Relaxed structures: amorphous Ti59Al29Zr12

A learned potential made each cell by melting and quenching, and DFT then relaxed it at 0 K.

A cell of the glass, with its volume free (Al28Ti58Zr12), relaxed in r2SCAN:
98
Lattice="11.9956 0 0 0 11.9956 0 0 0 11.9956" pbc="T T T"
Ti 11.461 4.566 0.083
Ti 8.898 5.425 0.133
Ti 7.421 0.91 0.299
Ti 9.188 2.754 0.523
Al 2.298 3.665 0.488
Al 4.251 9.918 0.641
Ti 10.004 9.921 0.62
Al 0.181 11.496 0.558
Zr 7.078 10.12 0.87
Ti 11.09 7.122 1.104
Zr 11.947 2.242 1.408
Ti 5.001 0.459 1.461
Ti 4.017 5.559 1.591
Al 9.67 0.371 1.811
Al 8.326 7.67 1.767
Al 5.11 3.114 1.919
Ti 2.636 7.96 2.109
Al 2.332 10.849 2.095
Ti 2.73 1.728 2.247
Ti 7.042 5.256 2.193
Ti 5.435 7.8 2.383
Al 10.039 4.622 2.476
Ti 0.251 9.154 2.465
Zr 1.001 5.126 2.632
Ti 7.644 2.647 2.722
Ti 9.751 9.852 3.16
Ti 0.017 11.925 3.344
Ti 7.278 11.911 3.284
Ti 4.872 10.473 3.514
Ti 10.202 2.122 3.729
Ti 7.32 9.249 3.773
Al 3.247 3.801 3.857
Ti 10.069 7.098 3.956
Ti 5.1 1.454 4.134
Al 3.393 6.375 4.155
Al 2.597 0.125 4.306
Al 0.865 2.513 4.39
Ti 5.839 4.32 4.44
Al 0.809 7.325 4.409
Al 7.451 6.694 4.49
Ti 2.482 9.456 4.746
Ti 8.626 4.317 4.85
Ti 11.201 4.803 5.084
Al 11.708 9.852 5.149
Al 7.765 1.76 5.249
Ti 9.646 11.678 5.17
Zr 5.216 8.113 5.455
Ti 1.482 5.063 5.883
Ti 9.108 8.906 5.909
Ti 3.145 2.163 6.006
Ti 6.947 10.831 5.964
Ti 10.521 2.262 6.17
Ti 4.271 11.576 6.151
Ti 0.726 0.3 6.307
Ti 3.984 4.871 6.425
Ti 9.262 6.285 6.667
Al 6.562 5.487 6.846
Al 2.645 7.469 6.842
Zr 11.807 7.604 7.108
Zr 5.644 2.343 7.172
Ti 1.04 2.786 7.392
Al 8.42 0.669 7.521
Al 1.747 10.108 7.501
Ti 8.431 3.501 7.604
Al 6.99 8.336 7.692
Ti 10.743 10.713 7.697
Ti 4.492 9.498 7.834
Ti 11.13 4.479 7.951
Al 5.97 11.699 8.312
Ti 10.83 1.468 8.5
Ti 9.505 8.328 8.551
Zr 3.161 0.688 8.704
Al 3.324 3.508 8.666
Ti 1.617 5.626 8.772
Zr 4.637 6.82 8.816
Ti 5.84 4.169 9.242
Zr 7.885 5.907 9.401
Ti 1.546 8.158 9.47
Zr 8.256 10.684 9.706
Ti 7.445 1.833 9.824
Ti 0.726 11.584 9.801
Al 9.716 3.567 10.083
Zr 11.069 6.553 10.133
Al 3.256 10.141 10.135
Zr 0.834 2.681 10.235
Ti 5.99 8.882 10.292
Ti 11.09 9.627 10.262
Al 3.877 4.995 10.893
Ti 5.448 11.683 10.86
Ti 10.113 0.612 11.008
Ti 4.556 2.292 11.103
Al 8.638 8.074 11.149
Al 3.748 7.661 11.519
Ti 2.662 0.449 11.695
Ti 6.741 3.772 11.802
Ti 6.264 6.528 11.841
Ti 1.548 6.293 11.875
Ti 1.385 9.187 11.898

A cell of the glass, with its volume free (Al30Ti60Zr12), relaxed in r2SCAN:
102
Lattice="12.1678 0 0 0 12.1678 0 0 0 12.1678" pbc="T T T"
Ti 3.468 1.174 0.109
Ti 7.726 4.915 0.079
Ti 5.787 2.872 0.278
Al 12.103 4.441 0.325
Ti 0.713 1.436 0.546
Ti 6.115 0.27 0.592
Al 12.123 7.717 0.691
Ti 9.804 3.208 0.818
Ti 9.809 9.183 0.776
Al 2.208 11.026 0.776
Zr 4.944 5.573 1.028
Ti 7.389 10.096 1.436
Zr 9.832 0.159 1.551
Ti 2.355 3.623 1.626
Ti 2.457 8.386 1.892
Ti 7.874 7.193 2.119
Al 5.343 8.112 2.094
Ti 7.74 2.083 2.244
Ti 9.816 5.287 2.169
Ti 4.6 10.852 2.219
Ti 12.041 10.071 2.293
Ti 0.748 5.799 2.521
Ti 4.938 1.346 2.684
Ti 11.614 2.857 2.824
Ti 7.065 4.581 2.84
Zr 2.051 0.992 2.91
Zr 10.602 7.782 3.235
Al 4.478 3.842 3.396
Ti 3.219 6.098 3.504
Ti 6.936 11.865 3.534
Ti 9.453 10.381 3.676
Al 2.144 10.486 3.71
Al 11.624 0.155 3.89
Al 6.821 9.246 4.113
Al 4.013 8.781 4.224
Ti 1.757 3.705 4.349
Al 9.222 0.909 4.378
Al 9.122 3.515 4.392
Al 11.3 5.054 4.575
Al 8.687 6.08 4.612
Zr 1.185 7.789 4.561
Ti 6.519 2.335 4.666
Zr 5.834 6.533 4.703
Ti 4.526 11.563 5.096
Al 3.713 1.899 5.284
Ti 11.786 9.976 5.3
Ti 1.473 0.233 5.67
Ti 11.627 2.562 5.904
Ti 4.119 4.532 5.994
Ti 10.985 7.277 6.164
Al 2.532 9.777 6.209
Ti 1.297 5.481 6.254
Zr 7.856 11.152 6.258
Ti 6.931 4.269 6.442
Al 3.441 7.2 6.454
Ti 5.462 9.157 6.502
Ti 10.698 0.004 6.585
Ti 8.535 2.051 6.724
Zr 8.094 7.889 6.73
Ti 5.779 1.493 7.123
Ti 2.068 3.075 7.183
Ti 9.428 4.903 7.223
Ti 3.174 11.973 7.641
Al 10.319 9.612 7.735
Ti 5.66 6.406 7.9
Ti 0.968 7.733 7.916
Al 0.652 1.07 8.118
Ti 0.818 10.4 8.103
Al 11.964 4.616 8.192
Ti 5.659 11.243 8.259
Al 4.902 3.7 8.37
Ti 10.397 2.26 8.523
Ti 3.569 9.165 8.613
Ti 10.367 6.999 8.663
Al 8.229 0.328 8.84
Zr 2.66 5.402 8.922
Ti 7.624 3.305 9.081
Ti 6.318 8.815 9.085
Al 11.02 11.698 9.292
Ti 3.202 1.806 9.441
Ti 7.993 6.131 9.533
Al 5.786 1.272 10.111
Al 8.777 8.765 10.127
Ti 10.041 4.407 10.222
Ti 0.954 3.108 10.306
Ti 11.358 9.02 10.329
Ti 3.918 11.359 10.331
Al 0.144 6.254 10.381
Al 4.402 7.249 10.36
Ti 1.408 12.13 10.404
Al 5.69 5.001 10.479
Ti 6.69 10.664 10.872
Zr 1.787 8.942 10.953
Ti 10.961 1.581 11.105
Al 9.278 11.17 11.147
Al 3.43 3.759 11.266
Zr 8.263 1.636 11.436
Ti 6.853 7.618 11.728
Ti 9.731 6.67 11.808
Ti 4.489 9.291 12.02
Al 11.774 11.101 11.985
Zr 2.35 6.213 12.132

A cell of the glass, with its volume free (Al28Ti58Zr12), relaxed in r2SCAN:
98
Lattice="12.0002 0 0 0 12.0002 0 0 0 12.0002" pbc="T T T"
Ti 8.339 5.925 0.215
Ti 11.635 11.111 0.2
Ti 9.344 3.518 0.276
Ti 0.78 7.581 0.402
Al 6.316 4.007 0.808
Ti 8.062 8.764 0.847
Ti 1.584 0.706 1.025
Al 10.832 1.5 1.129
Ti 6.426 10.845 1.286
Ti 3.384 7.579 1.364
Ti 9.071 11.335 1.451
Ti 3.871 11.292 1.632
Zr 0.445 3.821 1.706
Ti 10.746 6.213 1.679
Zr 6.037 6.826 1.708
Ti 10.728 9.013 1.696
Ti 3.634 4.761 1.82
Ti 5.055 1.887 2.121
Ti 7.986 2.051 2.115
Ti 1.561 9.608 2.499
Ti 8.675 4.623 2.705
Al 2.619 2.273 2.806
Ti 1.424 6.648 2.921
Ti 11.587 11.688 2.991
Al 8.818 7.33 3.103
Al 6.04 4.342 3.382
Zr 4.899 9.291 3.411
Ti 6.293 0.158 3.603
Ti 7.959 9.829 3.649
Ti 10.386 2.591 3.731
Al 8.975 0.386 4.015
Ti 4.019 6.194 4.029
Ti 3.153 11.849 3.984
Al 11.392 5.176 4.145
Al 2.022 4.291 4.23
Zr 11.378 8.148 4.357
Ti 6.648 7.048 4.666
Ti 4.422 2.447 4.84
Ti 7.712 2.613 4.807
Al 2.419 8.426 4.931
Al 0.991 10.626 5.071
Zr 1.045 1.69 5.195
Ti 8.826 5.404 5.173
Ti 10.385 10.756 5.501
Al 5.012 11.907 5.844
Al 6.007 4.592 5.96
Zr 8.839 8.497 6.036
Ti 5.747 9.303 6.163
Zr 1.236 6.14 6.27
Al 7.682 11.579 6.284
Ti 10.979 3.723 6.442
Ti 9.992 1.325 6.553
Zr 4.338 6.818 6.58
Ti 2.979 3.925 6.773
Ti 10.583 6.318 6.944
Ti 3.075 10.412 6.851
Ti 11.82 8.94 7.035
Ti 6.058 2.028 7.083
Ti 3.3 1.251 7.383
Al 8.221 3.779 7.379
Al 0.46 11.615 7.45
Ti 7.179 6.652 7.57
Al 2.282 8.21 8.008
Al 0.725 2.183 8.063
Ti 9.744 11.02 8.213
Al 7.396 9.529 8.362
Ti 5.35 11.375 8.385
Ti 5.181 4.502 8.534
Ti 0.35 4.71 8.73
Al 2.89 5.832 8.838
Al 9.769 8.285 8.758
Ti 5.092 8.202 8.895
Ti 7.611 0.933 8.978
Zr 10.137 2.941 9.301
Ti 9.286 5.68 9.321
Ti 0.249 6.902 9.405
Al 2.728 3.297 9.484
Al 4.996 1.883 9.599
Al 3.332 10.06 9.556
Al 11.391 0.437 9.789
Zr 0.353 9.603 9.762
Zr 2.162 0.434 10.104
Zr 7.307 3.78 10.108
Ti 7.397 7.51 10.372
Al 2.78 7.718 10.652
Ti 7.013 10.782 10.735
Al 9.521 10.097 10.855
Ti 9.079 0.881 11.104
Ti 0.48 2.573 11.104
Ti 4.883 5.867 11.143
Al 11.295 5.08 11.248
Al 10.268 7.623 11.28
Ti 4.546 11.852 11.261
Ti 2.022 5.14 11.473
Ti 5.126 8.936 11.658
Ti 6.564 1.372 11.885
Ti 3.594 2.662 11.974
Ti 2.14 10.067 11.98

A cell of the glass, with its volume free (Al30Ti60Zr12), relaxed in r2SCAN:
102
Lattice="12.1427 0 0 0 12.1427 0 0 0 12.1427" pbc="T T T"
Al 4.142 1.99 0.041
Ti 10.978 6.453 0.014
Ti 2.917 4.333 0.267
Ti 1.47 7.037 0.297
Al 8.271 6.055 0.407
Zr 8.901 1.169 0.614
Ti 7.735 10.645 0.554
Ti 6.096 7.957 0.706
Ti 3.248 9.06 0.926
Ti 1.355 2.039 0.957
Ti 3.262 11.874 1.155
Ti 11.373 0.304 1.356
Ti 6.191 0.688 1.387
Al 10.989 3.151 1.475
Ti 3.989 6.276 1.76
Al 8.266 3.604 1.934
Ti 10.15 10.106 1.911
Ti 0.851 10.249 1.977
Ti 0.945 5.054 2.102
Ti 5.401 3.55 2.163
Al 11.634 7.864 2.353
Ti 8.256 8.272 2.365
Ti 5.721 10.161 2.383
Ti 6.829 5.926 2.65
Ti 3.127 2.869 2.784
Zr 10.085 5.595 2.861
Al 2.074 7.75 3.065
Ti 8.287 11.818 3.077
Zr 1.469 0.656 3.443
Al 3.203 10.286 3.424
Al 4.612 0.526 3.521
Ti 10.04 1.947 3.823
Ti 7.021 2.038 3.81
Ti 0.261 3.606 3.804
Ti 4.942 7.799 3.82
Al 11.162 11.479 3.963
Ti 2.823 5.352 4.343
Ti 5.526 5.1 4.594
Al 7.369 9.765 4.568
Ti 0.102 6.425 4.677
Zr 10.171 8.756 4.801
Ti 0.952 9.788 4.789
Zr 8.53 4.488 4.976
Ti 7.422 7.146 5.15
Ti 4.936 2.494 5.457
Al 2.195 2.902 5.587
Ti 6.276 12.094 5.634
Al 2.519 7.751 5.701
Ti 9.18 11.699 5.706
Ti 0.063 1.155 5.827
Ti 4.514 9.755 5.754
Zr 2.948 12.119 5.84
Ti 8.272 2.01 6.197
Ti 11.063 3.604 6.171
Ti 4.995 7.064 6.525
Ti 11.638 10.781 6.739
Ti 10.319 6.255 6.902
Al 0.171 8.18 7.025
Ti 6.47 4.404 7.122
Al 3.795 4.604 7.05
Zr 1.051 5.406 7.063
Ti 6.613 9.42 7.142
Ti 9.195 9.689 7.48
Ti 2.462 9.949 7.761
Al 9.053 4.059 7.906
Ti 7.725 6.936 7.907
Zr 10.532 1.083 8.003
Al 6.258 1.887 8.034
Al 0.806 2.706 7.989
Zr 3.483 1.801 8.077
Al 4.961 11.365 8.052
Al 7.851 11.968 8.084
Ti 2.902 7.221 8.439
Al 1.137 0.166 8.522
Al 5.177 5.955 8.941
Ti 10.241 8.291 9.133
Al 0.136 9.958 9.207
Ti 11.324 4.294 9.277
Ti 4.847 8.907 9.397
Al 2.327 4.79 9.608
Ti 0.454 6.965 9.728
Ti 7.433 9.75 9.704
Ti 8.501 1.998 9.773
Ti 7.325 4.614 9.876
Ti 4.831 3.437 10.008
Ti 9.402 6.187 10
Zr 9.854 11.227 10.298
Ti 3.345 11.798 10.328
Ti 1.948 2.214 10.442
Al 6.853 7.241 10.437
Zr 6.148 0.434 10.493
Al 2.302 9.101 10.499
Al 11.303 1.792 10.946
Ti 3.891 6.934 11.146
Ti 9.543 3.921 11.424
Ti 0.905 11.607 11.384
Ti 0.405 4.348 11.584
Al 8.956 8.497 11.696
Zr 11.765 9.143 11.803
Al 5.204 10.334 11.842
Al 6.866 2.872 11.876
Al 5.689 5.221 12.117

A cell of the glass, with its volume free (Al28Ti58Zr12), relaxed in r2SCAN:
98
Lattice="11.9965 0 0 0 11.9965 0 0 0 11.9965" pbc="T T T"
Al 8.255 6.779 0.003
Al 6.036 5.343 0.06
Ti 1.464 5.302 0.21
Ti 9.844 10.752 0.211
Al 2.531 0.536 0.323
Ti 10.824 8.003 0.294
Ti 5.643 8.107 0.421
Ti 1.054 9.965 0.752
Ti 6.417 10.84 0.813
Ti 0.707 2.575 0.922
Al 5.107 1.184 1.237
Ti 8.392 4.233 1.21
Al 8.256 8.804 1.561
Ti 7.8 1.503 1.742
Ti 3.912 5.899 1.728
Al 10.444 1.025 1.881
Al 3.342 8.466 1.867
Al 11.346 4.493 2.132
Zr 0.83 7.038 2.263
Ti 0.795 11.917 2.434
Ti 10.956 9.718 2.535
Al 2.864 1.853 2.621
Zr 5.78 3.538 2.574
Al 8.441 11.064 2.594
Ti 2.094 4.306 2.727
Ti 6.513 6.693 2.736
Zr 3.791 11.132 2.691
Zr 9.525 6.498 2.854
Ti 6.151 9.454 3.421
Ti 9.487 3.067 3.537
Ti 6.178 0.158 3.614
Ti 1.738 9.489 3.734
Ti 0.138 2.236 3.768
Ti 4.178 7.829 4.333
Ti 9.623 0.413 4.457
Al 7.673 4.931 4.64
Zr 9.063 8.984 4.596
Zr 4.679 5.108 4.732
Al 11.673 7.806 4.702
Ti 2.056 6.171 4.808
Al 2.002 0.383 4.873
Ti 7.233 2.174 4.856
Ti 11.828 10.807 4.909
Ti 4.406 1.948 4.963
Zr 11.554 4.858 5.05
Al 2.068 3.341 5.33
Ti 6.73 7.44 5.443
Zr 4.146 10.664 5.606
Al 7.227 10.741 5.784
Ti 9.521 6.487 6.166
Al 2.145 8.512 6.223
Ti 11.371 1.251 6.302
Ti 9.255 3.462 6.374
Ti 6.015 3.572 6.798
Al 9.989 10.75 6.753
Ti 5.745 0.834 6.909
Al 8.609 0.869 7.029
Ti 2.716 1.291 7.305
Ti 1.311 6.05 7.39
Zr 4.358 6.659 7.412
Ti 5.624 9.016 7.421
Ti 1.122 10.794 7.391
Ti 3.461 3.983 7.517
Zr 11.44 8.399 7.464
Ti 0.643 3.346 7.63
Al 8.396 8.674 7.593
Ti 7.67 5.745 7.669
Ti 10.662 4.983 8.435
Al 3.955 11.106 8.373
Zr 6.994 11.137 8.737
Al 0.29 0.903 8.818
Al 10.12 2.288 8.757
Ti 2.383 8.659 8.849
Ti 7.448 2.259 8.919
Al 4.799 2.218 9.083
Al 5.604 4.655 9.417
Ti 9.985 11.427 9.367
Ti 2.051 4.869 9.612
Ti 9.5 7.162 9.578
Ti 6.697 7.268 9.647
Al 0.201 6.816 9.899
Ti 2.306 1.944 10.03
Ti 5.025 9.276 10.018
Ti 1.989 11.114 10.118
Ti 8.409 4.578 10.205
Al 11.824 9.526 10.178
Ti 11.983 3.308 10.428
Ti 3.982 6.644 10.564
Ti 4.945 0.209 10.747
Ti 7.91 9.413 10.779
Al 7.966 0.357 11.089
Ti 11.817 0.455 11.474
Ti 6.624 2.674 11.51
Ti 9.616 2.45 11.586
Ti 2.006 8.008 11.573
Ti 10.611 5.399 11.654
Zr 3.618 3.44 11.984
Al 3.705 10.165 11.991

A cell of the glass, with its volume free (Al30Ti60Zr12), relaxed in r2SCAN:
102
Lattice="12.1469 0 0 0 12.1469 0 0 0 12.1469" pbc="T T T"
Ti 7.658 11.258 0.072
Al 3.313 1.711 0.151
Al 1.435 3.735 0.244
Al 0.676 0.605 0.514
Ti 9.305 6.797 0.654
Ti 2.279 6.321 0.856
Al 7.639 1.667 1.039
Al 6.774 5.458 0.993
Ti 10.045 0.204 1.118
Ti 5.351 12.059 1.115
Ti 9.128 3.899 1.288
Ti 4.105 4.261 1.351
Zr 0.385 10.276 1.592
Ti 11.523 2.664 1.662
Ti 4.829 7.275 1.738
Al 3.672 9.876 1.912
Al 9.095 9.593 1.996
Al 6.358 9.633 2.083
Ti 11.415 7.634 2.336
Ti 2.651 0.151 2.41
Ti 0.368 5.151 2.366
Ti 4.994 1.647 2.619
Ti 7.738 7.276 2.742
Al 1.997 2.856 2.795
Ti 7.452 12.024 2.943
Ti 6.807 3.579 2.955
Ti 1.925 8.154 3.03
Ti 0.196 0.708 3.327
Ti 9.216 1.952 3.338
Ti 2.93 5.639 3.266
Zr 9.885 5.362 3.596
Al 10.088 11.362 3.778
Ti 5.817 6.011 4.069
Ti 5.164 11.295 4.143
Ti 4.695 8.646 4.184
Ti 11.746 3.143 4.28
Al 12.065 9.58 4.292
Al 4.312 3.634 4.359
Ti 9.816 8.222 4.361
Ti 2.428 10.587 4.604
Ti 7.434 9.181 4.719
Ti 0.203 6.725 4.811
Ti 2.565 1.333 4.933
Al 8.402 3.66 5.329
Zr 6.18 1.754 5.37
Al 8.007 11.832 5.496
Ti 1.761 4.186 5.569
Al 8.083 6.435 5.606
Zr 3.277 6.564 5.655
Al 0.183 11.757 5.745
Ti 10.072 1.397 6.032
Ti 11.138 4.464 6.311
Ti 9.969 10.151 6.307
Ti 6.034 4.627 6.443
Al 5.778 7.502 6.461
Al 4.019 12.04 6.577
Ti 3.428 9.236 6.827
Ti 3.874 2.94 6.943
Ti 0.476 9.123 6.915
Ti 6.207 10.294 6.868
Ti 0.628 1.988 7.067
Ti 10.461 7.247 7.062
Al 1.079 6.437 7.493
Al 7.88 2.45 7.653
Ti 8.094 8.438 7.676
Ti 8.892 4.94 7.801
Ti 1.732 11.263 7.96
Ti 11.308 0.043 8.142
Ti 8.645 11.95 8.076
Al 6.016 0.678 8.155
Ti 3.865 5.604 8.334
Ti 1.671 3.947 8.401
Ti 10.335 2.494 8.738
Ti 10.429 9.741 8.724
Al 6.7 6.04 8.779
Al 11.29 5.089 8.923
Al 4.259 10.813 8.927
Ti 5.647 3.371 9.059
Zr 5.138 8.267 9.107
Zr 3.271 1.365 9.16
Ti 2.22 8.73 9.239
Al 11.831 7.666 9.48
Al 7.278 10.165 9.697
Ti 9.173 6.971 9.859
Zr 0.61 1.939 10.231
Ti 1.739 6.004 10.307
Ti 7.805 1.541 10.359
Ti 0.247 10.538 10.549
Al 10.049 12.113 10.483
Al 3.362 3.796 10.598
Al 5.421 0.296 10.702
Zr 8.166 4.436 10.676
Zr 4.895 6.027 11.131
Zr 2.768 11.161 11.396
Al 10.21 2.433 11.467
Zr 9.958 9.352 11.487
Ti 5.243 9.795 11.683
Ti 5.769 3.064 11.836
Zr 11.254 5.192 11.758
Ti 7.169 8.032 11.766
Ti 3.001 8.275 11.835
Ti 0.309 7.96 12.003
